Relaxed structures: amorphous Ti42Ta40Si11Ba7 oxide

A learned potential made each cell by melting and quenching, and DFT then relaxed it at 0 K.

A cell of the glass, with its volume free (Ba2O66Si4Ta12Ti13), relaxed in r2SCAN+rVV10:
97
Lattice="10.8732 0 0 0 10.8732 0 0 0 10.8732" pbc="T T T"
O 6.421 5.439 0.041
O 3.001 5.743 0.273
Ti 8.873 10.099 0.274
O 1.574 10.58 0.731
O 7.7 2.855 1.08
O 2.427 3.417 1.249
O 9.677 0.992 1.264
Ta 3.708 2.02 1.271
O 5.233 3.186 1.32
O 8.74 6.909 1.276
Ti 10.785 7.217 1.371
Si 2.202 5.039 1.48
O 6.57 7.978 1.478
O 10.002 9.182 1.545
O 3.88 9.352 1.506
O 0.626 5.43 1.643
Ti 5.636 9.678 1.645
O 7.783 10.084 1.838
O 5.288 0.828 2.114
O 1.434 7.991 2.118
Ti 2.187 9.578 2.247
Ta 6.622 2.321 2.689
Ta 8.232 8.216 2.711
O 2.922 1.062 2.766
Ta 9.659 0.16 3.006
O 2.905 5.394 2.952
O 0.769 10.667 3.238
Ba 9.585 4.13 3.326
O 9.896 7.09 3.321
O 8.018 1.32 3.366
O 5.668 9.764 3.55
O 6.879 3.916 3.664
O 1.574 3.221 3.868
O 9.062 9.542 3.967
O 3.057 9.628 4.032
Ta 4.506 0.254 4.119
Ti 1.48 1.393 4.103
O 10.413 1.666 4.1
O 5.192 2.157 4.12
O 7.299 7.423 4.077
Ta 2.298 4.83 4.627
O 0.474 5.451 4.934
Ti 10.474 7.063 5.039
Ti 5.641 3.975 5.188
O 0.699 8.444 5.2
O 2.84 0.864 5.27
O 3.76 3.975 5.47
Ti 1.811 9.82 5.529
O 6.067 5.633 5.624
O 8.939 2.913 5.748
O 2.761 6.431 5.712
O 5.271 0.139 5.872
O 0.541 0.265 5.891
O 8.938 6.649 5.961
Ta 6.911 7.374 6.051
O 7.317 9.263 6.068
Ti 10.455 1.841 6.245
O 5.106 7.959 6.448
O 0.966 2.873 6.586
O 6.092 3.014 6.643
Si 6.572 10.504 6.751
O 2.688 9.146 6.921
O 7.586 0.852 6.973
Ta 3.474 7.346 7.129
Ta 7.91 2.736 7.353
Ba 3.726 2.071 7.527
O 8.001 4.611 7.494
O 7.423 7.153 7.863
O 10.547 7.428 7.894
O 9.777 2.091 7.958
Ta 9.116 6.061 7.995
O 4.348 5.945 8.111
O 10.561 4.748 8.163
O 5.95 10.177 8.2
Ti 0.478 3.225 8.635
O 2.189 7.045 8.672
O 2.208 3.995 8.837
O 1.5 1.282 8.88
Si 0.77 7.765 9.031
O 0.928 9.376 9.153
O 7.54 2.853 9.42
O 3.719 9.74 9.378
Ti 3.441 5.121 9.452
Si 5.342 9.565 9.547
O 4.745 3.739 9.644
O 8.689 6.062 9.806
O 5.72 7.998 9.807
Ta 2.107 10.696 9.835
O 8.818 0.511 9.858
O 8.348 8.721 10.169
O 10.5 3.025 10.304
O 3.567 1.224 10.535
O 0.282 7.277 10.505
Ti 8.999 2.113 10.636
Ti 6.288 3.722 10.592
Ta 7.294 7.161 10.619
O 5.939 10.395 10.802

A cell of the glass, with its volume free (Ba2O71Si3Ta14Ti14), relaxed in r2SCAN+rVV10:
104
Lattice="11.348 0 0 0 11.348 0 0 0 11.348" pbc="T T T"
Si 4.874 0.094 0.046
O 7.598 7.93 0.069
O 3.671 8.1 0.069
Ta 3.232 6.221 0.301
Ti 10.042 2.163 0.423
Ba 2.535 2.264 0.386
O 11.082 3.581 0.357
O 1.878 4.842 0.524
Ta 11.129 10.062 0.583
O 9.868 8.709 0.824
O 8.441 2.743 0.907
O 1.421 9.387 0.863
O 3.627 10.833 0.914
O 5.327 1.365 0.989
O 4.673 5.524 1.29
Ta 9.011 7.062 1.311
O 7.647 5.65 1.438
O 10.864 6.174 1.585
Ta 3.228 9.113 1.657
O 2.439 7.109 2.034
O 10.157 1.777 2.35
Ti 6.195 5.257 2.369
O 10.846 10.629 2.379
O 4.938 8.967 2.496
Ti 5.379 1.881 2.757
Ti 8.421 2.531 2.82
O 6.549 3.437 2.793
Ti 1.003 6.237 2.829
O 1.528 1.398 2.876
O 3.793 2.709 2.917
O 8.92 7.253 3.126
O 7.518 1.034 3.255
O 2.46 9.581 3.342
O 1.481 4.539 3.375
O 5.061 0.251 3.616
Ta 11.314 0.59 3.639
O 6.355 6.4 3.728
O 7.275 9.085 3.824
Ti 2.108 2.937 3.9
O 0.458 7.262 4.103
Ta 5.577 9.846 4.073
O 9.057 3.02 4.51
O 0.329 2.314 4.842
Ta 7.764 7.419 4.75
O 9.69 0.567 4.899
O 0.733 10.747 4.898
Ti 7.633 0.731 5.191
O 4.295 9.135 5.207
Ta 2.398 9.812 5.23
O 6.541 2.109 5.443
O 8.219 5.609 5.39
O 2.979 3.187 5.453
O 9.448 8.072 5.574
Ti 10.136 2.155 5.801
O 6.638 10.656 5.786
Ti 11.176 7.677 5.907
O 1.728 8.381 6.165
O 11.024 5.96 6.344
O 6.697 8.027 6.261
O 3.023 11.224 6.312
Ti 9.355 5.343 6.695
O 8.353 1.292 6.989
Si 2.788 3.493 7.025
O 9.755 3.575 7.144
Ti 6.619 2.339 7.329
O 1.238 3.895 7.3
O 11.196 1.476 7.442
O 5.368 1.07 7.498
Ti 6.248 9.361 7.479
O 3.682 4.704 7.581
O 6.21 4.02 7.702
O 11.122 8.353 7.727
O 3.053 2.136 7.86
O 4.574 9.821 7.978
Ta 3.733 0.374 8.061
O 8.639 6.156 8.13
O 10.068 10.81 8.292
Ta 11.299 3.179 8.448
O 7.308 10.509 8.552
Ba 2.385 8.262 8.831
Si 10.33 9.251 8.769
O 1.897 11.046 8.757
Ta 8.498 0.736 8.979
O 6.603 8.18 9.028
Ti 0.335 0.407 9.147
Ta 4.952 4.672 9.078
O 7.129 1.922 9.179
O 11.095 4.866 9.323
O 9.031 8.57 9.398
O 1.057 2.146 9.574
O 9.84 1.993 9.667
Ta 7.866 6.791 9.7
O 3.819 6.095 9.835
O 6.535 5.53 9.915
O 0.047 9.679 9.949
O 4.198 0.535 9.994
O 4.439 3.392 10.172
Ti 7.447 9.59 10.352
O 8.613 11.027 10.645
O 1.24 6.858 10.689
O 9.467 6.164 10.846
Ta 0.069 5.469 11.089
O 6.021 10.338 11.165
O 11.282 0.553 11.259

A cell of the glass, with its volume free (Ba3O67Si4Ta12Ti13), relaxed in r2SCAN+rVV10:
99
Lattice="10.8945 0 0 0 10.8945 0 0 0 10.8945" pbc="T T T"
Ba 4.874 4.819 0.11
O 9.536 8.22 0.156
O 5.974 10.825 0.343
O 5.041 2.22 0.456
Ta 4.167 0.329 0.719
Ti 0.083 9.453 0.663
O 10.661 0.329 0.779
O 7.079 3.628 0.815
O 3.078 6.712 0.928
O 8.644 5.596 0.963
Ti 1.55 5.735 1.066
Ta 6.692 1.673 1.264
O 9.383 3.048 1.369
Ti 3.131 8.51 1.45
O 2.775 1.462 1.556
O 8.209 0.269 1.819
Ta 9.212 7.209 1.867
O 1.466 9.19 1.856
Ti 9.858 1.414 2.009
O 1.987 4.251 2.105
O 0.279 6.769 2.162
O 7.732 8.393 2.225
O 4.183 9.753 2.274
O 5.308 0.936 2.532
Ta 8.104 4.381 2.452
O 10.084 8.96 2.587
Ti 2.36 2.611 2.822
O 6.232 4.864 2.805
O 0.514 2.063 3.026
O 7.436 2.467 3.016
Ti 8.34 9.822 3.244
O 2.655 7.64 3.331
O 8.59 6.124 3.38
O 9.45 0.788 3.847
O 4.043 3.107 3.791
Ta 0.862 8.31 3.773
Ti 5.055 10.482 3.864
O 9.263 3.93 4.013
O 6.78 10.21 4.087
O 2.463 1.028 4.304
O 0.583 10.151 4.296
Ta 5.391 4.373 4.462
O 10.672 7.029 4.638
Ta 0.418 1.039 4.779
Ti 8.247 2.347 4.814
O 4.505 8.921 4.755
O 4.955 6.108 4.896
O 8.841 8.996 4.963
Ti 9.646 5.6 5.077
O 2.413 5.681 5.113
Ta 3.445 7.417 5.187
O 6.966 3.807 5.253
O 4.927 0.715 5.4
O 1.807 3.067 5.378
Ti 3.478 1.964 5.527
O 1.792 8.354 5.544
O 9.887 2.161 5.806
O 7.426 1.285 5.938
Si 1.646 4.586 5.967
O 0.055 4.783 6.107
O 4.404 3.617 6.198
O 8.586 6.344 6.317
O 0.754 0.692 6.618
Ta 8.562 8.353 6.659
Ti 6.217 0.224 6.841
O 6.557 7.634 6.85
O 3.829 7.596 7.125
O 3.292 1.421 7.281
O 7.642 9.945 7.28
O 2.455 4.724 7.497
Si 4.1 4.351 7.619
O 10.178 8.64 7.604
O 5.034 9.781 7.629
Si 5.24 8.191 7.693
Ta 10.34 1.797 7.754
O 5.22 5.422 7.928
Ba 2.085 9.791 7.919
O 5.787 1.317 8.222
O 0.391 6.33 8.179
O 8.817 2.843 8.364
O 0.778 2.954 8.398
Ti 6.943 6.316 8.38
Si 4.227 1.669 8.609
O 10.079 0.4 8.834
O 8.478 7.286 8.794
O 4.173 3.283 8.853
Ta 0.881 4.754 9.182
O 5.763 7.59 9.16
Ti 10.394 7.551 9.218
O 7.329 4.855 9.431
O 3.573 0.785 9.76
O 0.673 8.928 9.923
Ba 7.906 10.053 9.885
O 10.24 4.105 10.108
Ta 8.474 3.474 10.153
O 2.271 4.64 10.397
O 7.877 1.67 10.522
O 0.4 6.267 10.56
O 3.35 9.507 10.877

A cell of the glass, with its volume free (Ba2O71Si3Ta14Ti14), relaxed in r2SCAN+rVV10:
104
Lattice="11.0292 0 0 0 11.0292 0 0 0 11.0292" pbc="T T T"
O 9.765 0.989 0.029
Ta 6.172 2.415 0.233
Ta 2.721 8.205 0.175
Ti 4.29 5.351 0.336
O 7.972 5.158 0.604
O 6.812 9.933 0.608
O 2.987 10.207 0.681
O 4.392 8.235 0.903
O 2.069 1.62 1.024
O 5.406 4.005 1.154
O 7.797 2.48 1.273
Ti 5.033 10.072 1.328
O 7.119 7.576 1.389
O 1.268 7.94 1.353
O 10.212 3.445 1.458
O 9.557 9.03 1.518
Ti 9.27 1.502 1.622
O 10.39 6.03 1.553
O 5.582 1.103 1.67
Si 2.396 0.222 1.788
O 3.917 5.819 1.993
O 1.047 10.574 2.297
Ta 7.721 9.128 2.407
O 8.111 0.11 2.484
Ta 10.629 7.822 2.457
O 1.589 4.362 2.663
O 3.671 0.174 2.823
O 5.8 9.456 2.789
Ti 4.837 4.532 2.992
Ta 10.781 4.628 2.962
O 10.114 0.992 3.332
O 3.792 3.012 3.255
O 8.784 7.521 3.266
Ti 4.979 1.489 3.412
O 6.278 3.263 3.515
O 8.751 4.634 3.467
O 0.196 8.897 3.939
O 1.623 1.428 3.983
O 10.759 6.301 4.033
Ti 1.954 3.179 4.06
Ta 0.496 10.876 4.124
Si 7.665 3.648 4.265
O 5.167 5.62 4.338
O 7.981 9.562 4.33
Ti 8.42 0.476 4.409
O 6.336 0.799 4.454
O 0.118 3.574 4.525
Ti 8.661 6.254 4.711
O 8.411 2.333 4.781
O 7.121 7.224 5.065
O 4.211 1.433 5.431
O 7.456 4.763 5.428
O 2.734 3.959 5.543
O 1.797 10.364 5.507
O 10.066 10.941 5.507
O 5.465 9.614 5.616
Ba 1.627 7.465 6.017
Ti 7.148 9.012 6.003
Ta 5.678 6.075 6.173
O 7.672 0.029 6.254
Ta 5.656 0.332 6.328
O 9.33 6.299 6.516
O 4.072 6.78 6.507
O 5.144 4.207 6.682
Ta 3.675 2.874 6.79
O 1.926 1.793 6.906
Ba 10.454 3.573 7.039
O 8.789 8.753 7.146
Ti 1.879 0.038 7.169
O 6.489 7.674 7.258
Ti 9.759 10.475 7.376
O 3.713 10.545 7.522
O 5.369 1.913 7.578
O 1.365 5.498 7.712
O 0.414 9.927 7.673
O 7.013 5.432 7.8
O 8.025 2.587 7.873
O 6.253 10.271 7.93
O 10.177 1.186 8.024
Ti 6.542 3.501 8.004
Ta 8.205 6.974 7.98
O 3.244 3.482 8.527
O 8.74 10.558 9.048
Si 3.59 10.34 9.17
O 2.462 0.526 9.332
Ti 8.979 1.524 9.376
Ta 1.804 4.963 9.397
O 2.733 8.97 9.425
O 1.053 3.136 9.562
O 8.899 6.219 9.592
O 7.441 8.221 9.587
Ta 6.955 10.119 9.654
O 6.305 3.619 9.757
O 9.416 3.33 9.851
O 7.126 1.095 10.071
O 4.934 10.312 10.07
O 0.253 5.537 10.239
Ta 2.596 2.231 10.328
O 2.861 6.455 10.324
O 5.616 6.188 10.427
O 4.436 1.89 10.544
O 2.982 4.073 10.943
Ti 7.249 6.708 10.899
Ta 9.681 4.749 11.015

A cell of the glass, with its volume free (Ba2O66Si4Ta12Ti13), relaxed in r2SCAN+rVV10:
97
Lattice="10.843 0 0 0 10.843 0 0 0 10.843" pbc="T T T"
O 9.681 2.289 0.187
O 0.99 3.886 0.241
Si 8.707 6.917 0.218
O 4.355 8.588 0.202
O 3.296 0.823 0.276
O 6.035 10.564 0.812
Ti 0.923 5.999 0.884
O 8.514 10.547 1.019
Ta 4.118 10.217 1.125
Ti 6.264 3.52 1.423
O 0.598 7.668 1.44
O 3.263 3.196 1.504
Ta 9.881 1.09 1.586
O 0.38 10.54 1.559
O 8.013 4.106 1.661
O 8.864 7.078 1.841
O 2.491 5.844 1.899
O 5.285 4.881 2.181
O 2.775 9.337 2.214
O 5.812 1.99 2.303
Ti 6.947 0.283 2.456
O 0.366 2.174 2.464
O 10.772 5.176 2.528
Ta 0.917 9.116 2.705
O 8.484 1.361 2.814
Ta 3.524 4.589 2.773
Ta 8.885 5.228 2.87
O 4.818 10.585 2.937
O 7.136 9.43 3.169
O 2.751 1.431 3.406
Ti 8.423 8.224 3.432
O 9.921 9.175 3.389
O 7.345 6.398 3.526
Si 1.402 2.303 3.714
Ti 4.529 1.344 3.891
O 1.786 3.927 3.875
O 1.567 7.425 3.93
Ti 0.838 5.874 4.245
O 4.343 3.223 4.288
O 9.953 6.598 4.367
O 6.456 0.951 4.46
O 8.531 4.35 4.455
O 3.793 5.617 4.522
O 1.294 9.98 4.479
Ba 3.88 8.451 4.705
O 0.639 1.744 5.009
O 8.239 7.975 5.261
O 9.168 0.376 5.415
Si 4.445 4.393 5.437
Ta 7.301 5.95 5.404
O 4.083 0.576 5.59
O 6.049 4.579 5.564
Ti 0.098 10.757 5.656
Ti 7.484 0.698 5.905
O 0.699 5.783 6.143
O 6.002 7.236 6.056
Ti 9.75 7.357 6.245
Ba 9.892 3.217 6.483
O 10.481 9.064 6.54
O 8.671 5.773 6.662
O 3.781 4.138 6.849
O 6.499 10.294 6.877
O 7.552 2.138 7.006
O 0.376 0.727 7.321
O 4.446 9.099 7.326
Ta 4.414 0.151 7.353
Ta 6.402 8.421 7.593
O 8.264 8.144 7.664
O 2.931 6.284 7.871
O 10.548 7.154 8.107
O 2.762 0.242 8.21
O 5.296 1.547 8.236
O 6 4.353 8.211
Ta 1.096 5.916 8.164
O 5.468 6.883 8.499
O 0.312 4.233 8.552
Ta 4.314 5.105 8.6
Si 1.197 0.331 8.659
Ti 9.888 8.984 8.706
Ta 6.819 2.707 8.799
O 8.84 10.405 8.872
O 8.608 3.541 9.017
O 0.663 9.747 9.194
O 3.297 3.608 9.43
O 6.427 9.015 9.464
O 1.12 1.546 9.739
O 7.3 1.228 9.903
O 1.405 6.304 10.016
Ti 10.037 3.846 10.083
Ti 5.471 7.285 10.328
O 9.205 8.23 10.289
Ti 7.592 10.374 10.267
O 4.411 5.81 10.405
O 6.03 3.329 10.539
Ta 2.396 2.641 10.722
O 9.706 5.602 10.799
O 7.125 6.653 10.841

A cell of the glass, with its volume free (Ba2O66Si3Ta12Ti14), relaxed in r2SCAN+rVV10:
97
Lattice="10.7116 0 0 0 10.7116 0 0 0 10.7116" pbc="T T T"
O 6.519 6.489 0.326
O 10.558 8.947 0.313
Ti 2.695 3.923 0.399
O 3.442 5.704 0.418
O 2.671 9.401 0.554
Si 7.106 5.067 0.726
Ta 2.455 0.633 0.843
O 1.74 2.372 0.843
O 10.478 6.178 0.929
O 6.017 3.973 1.118
Ti 6.318 8.121 1.181
O 4.486 8.025 1.363
O 8.333 8.193 1.618
O 2.082 7.411 1.87
Ti 9.934 9.41 1.861
O 3.873 2.983 1.968
O 0.595 0.107 2.053
O 5.75 1.446 2.112
O 8.031 5.286 2.075
O 9.802 2.875 2.325
Si 5.524 3.072 2.387
O 1.866 4.546 2.358
O 6.453 9.627 2.398
O 8.816 0.273 2.462
Ti 3.148 8.917 2.457
O 3.161 0.103 2.591
Ta 0.886 6.115 2.552
Ti 7.003 0.45 2.96
O 10.335 7.99 2.998
O 6.468 7.198 3.107
O 7.124 2.967 3.231
Ta 8.481 7.066 3.161
Ta 10.499 1.32 3.331
Ta 8.72 3.925 3.449
Ti 2.927 3.241 3.639
O 9.886 5.606 3.625
O 4.989 4.037 3.737
O 1.386 2.174 3.766
O 4.459 8.989 3.847
O 2.07 9.157 4.21
O 1.644 6.424 4.279
O 3.829 1.687 4.528
Ti 6.157 8.549 4.489
O 8.125 8.094 4.657
Ti 3.372 10.622 4.737
O 10.145 0.224 4.789
O 9.4 2.741 4.841
O 6.77 10.573 4.766
O 7.676 5.023 4.862
O 2.893 3.848 5.346
Ti 6.046 4.236 5.27
Ta 1.416 7.768 5.538
O 10.495 8.626 5.85
O 6.21 2.535 5.851
O 5.698 7.708 6.039
O 2.286 0.544 6.141
O 4.675 10.317 6.058
Ti 2.965 2.287 6.417
Ta 6.18 0.734 6.498
O 3.054 7.967 6.544
Ti 9.691 10.185 6.497
O 8.175 1.022 6.669
O 5.441 5.223 6.658
Ta 9.351 2.663 6.803
O 10.582 4.081 6.797
O 0.889 6.448 6.8
Ba 8.748 6.558 6.883
O 10.587 1.267 7.221
O 8.175 9.247 7.162
Ta 4.379 6.761 7.282
O 4.478 1.759 7.554
O 7.981 3.829 7.63
O 1.973 3.017 7.688
O 3.041 5.522 7.698
Ta 1.245 4.852 7.983
O 10.587 9.81 8.143
O 6.277 10.686 8.259
Ba 3.015 9.944 8.374
O 10.34 5.755 8.837
O 9.429 2.468 9.02
O 4.398 7.529 8.995
Ti 10.428 0.675 9.082
Ta 7.749 9.537 9.059
Si 8.024 3.299 9.199
Ti 4.927 2.061 9.373
O 8.789 7.883 9.352
O 6.724 2.398 9.493
O 1.636 7.44 9.67
O 1.516 4.44 9.845
O 8.807 0.073 9.902
O 1.259 0.52 9.929
O 4.024 3.455 9.861
Ta 10.496 7.194 10.062
O 8.075 4.51 10.259
O 6.463 9.094 10.348
O 3.989 0.832 10.39
Ti 3.253 7.349 10.693
